Relaxed crystal structures

Ba3Hg10In (Immm), relaxed in r2SCAN+rVV10:
{"group": "Immm", "cell": {"a": 5.178, "b": 10.013, "c": 15.003}, "sites": [["Ba", "2a", 0, 0, 0], ["Ba", "4i", 0, 0, 0.2978], ["Hg", "4h", 0, 0.1818, 0.5], ["Hg", "8l", 0, 0.2869, 0.142], ["Hg", "8l", 0, 0.3571, 0.3408], ["In", "2d", 0.5, 0, 0.5]]}

HgIn (R-3m), relaxed in r2SCAN+rVV10:
{"group": "R-3m", "cell": {"a": 3.65, "c": 12.925}, "sites": [["Hg", "3a", 0, 0, 0], ["In", "3b", 0, 0, 0.5]]}

BaHg5Te (P4/nmm), relaxed in r2SCAN+rVV10:
{"group": "P4/nmm", "origin": 2, "cell": {"a": 4.944, "c": 17.228}, "sites": [["Ba", "2c", 0.25, 0.25, 0.3972], ["Te", "2c", 0.25, 0.25, 0.5973], ["Hg", "2a", 0.75, 0.25, 0], ["Hg", "2c", 0.25, 0.25, 0.1206], ["Hg", "2c", 0.25, 0.25, 0.8816], ["Hg", "4f", 0.75, 0.25, 0.2395]]}

Pt3HgIn2 (P6/mmm), relaxed in r2SCAN+rVV10:
{"group": "P6/mmm", "cell": {"a": 5.648, "c": 4.411}, "sites": [["Pt", "3f", 0.5, 0, 0], ["Hg", "1a", 0, 0, 0], ["In", "2d", "1/3", "2/3", 0.5]]}

Ni6HgIn5 (Pmmm), relaxed in r2SCAN+rVV10:
{"group": "Pmmm", "cell": {"a": 5.202, "b": 9.04, "c": 4.296}, "sites": [["Hg", "1a", 0, 0, 0], ["In", "1f", 0.5, 0.5, 0], ["Ni", "1b", 0.5, 0, 0], ["Ni", "1e", 0, 0.5, 0], ["Ni", "4y", 0.2515, 0.252, 0], ["In", "2n", 0, 0.3331, 0.5], ["In", "2p", 0.5, 0.1653, 0.5]]}

Ni6HgIn5 (Pmm2), relaxed in r2SCAN+rVV10:
{"group": "Pmm2", "cell": {"a": 4.335, "b": 5.188, "c": 8.971}, "sites": [["In", "1a", 0, 0, 0], ["In", "1b", 0, 0.5, 0.5], ["Ni", "1b", 0, 0.5, 0.0007], ["Ni", "1a", 0, 0, 0.4995], ["Ni", "2g", 0, 0.2506, 0.2506], ["Ni", "2g", 0, 0.2497, 0.7492], ["Hg", "1c", 0.5, 0, 0.3328], ["In", "1c", 0.5, 0, 0.6655], ["In", "1d", 0.5, 0.5, 0.1686], ["In", "1d", 0.5, 0.5, 0.8328]]}

Pt6HgIn5 (Imm2), relaxed in r2SCAN+rVV10:
{"group": "Imm2", "cell": {"a": 9.069, "b": 5.57, "c": 9.64}, "sites": [["Hg", "2a", 0, 0, 0.3333], ["In", "2a", 0, 0, 0.6584], ["In", "2b", 0, 0.5, 0.1745], ["In", "2b", 0, 0.5, 0.8326], ["In", "4c", 0.247, 0, -0.0001], ["Pt", "4c", 0.2581, 0, 0.5003], ["Pt", "8e", 0.2558, 0.2504, 0.2496]]}

Pt6HgIn5 (Imm2), relaxed in r2SCAN:
{"group": "Imm2", "cell": {"a": 9.114, "b": 5.593, "c": 9.679}, "sites": [["Hg", "2a", 0, 0, 0.3333], ["In", "2a", 0, 0, 0.6587], ["In", "2b", 0, 0.5, 0.1743], ["In", "2b", 0, 0.5, 0.8327], ["In", "4c", 0.247, 0, -0.0001], ["Pt", "4c", 0.2582, 0, 0.5003], ["Pt", "8e", 0.256, 0.2504, 0.2497]]}

Pt3HgIn2 (P-6m2), relaxed in r2SCAN+rVV10:
{"group": "P-6m2", "cell": {"a": 5.571, "c": 4.553}, "sites": [["In", "1a", 0, 0, 0], ["Pt", "3j", 0.5004, 0.4996, 0], ["Hg", "1d", "1/3", "2/3", 0.5], ["In", "1f", "2/3", "1/3", 0.5]]}

Pt6HgIn5 (P-6m2), relaxed in r2SCAN+rVV10:
{"group": "P-6m2", "cell": {"a": 5.572, "c": 9.061}, "sites": [["Hg", "1c", "1/3", "2/3", 0], ["In", "1e", "2/3", "1/3", 0], ["In", "1d", "1/3", "2/3", 0.5], ["In", "1f", "2/3", "1/3", 0.5], ["In", "2g", 0, 0, 0.2479], ["Pt", "6n", 0.5001, 0.4999, 0.2539]]}

Pt6HgIn5 (P-62m), relaxed in r2SCAN+rVV10:
{"group": "P-62m", "cell": {"a": 7.079, "c": 5.56}, "sites": [["Hg", "1a", 0, 0, 0], ["In", "2c", "1/3", "2/3", 0], ["In", "3g", 0.6701, 0, 0.5], ["Pt", "6i", 0.3397, 0, 0.2508]]}
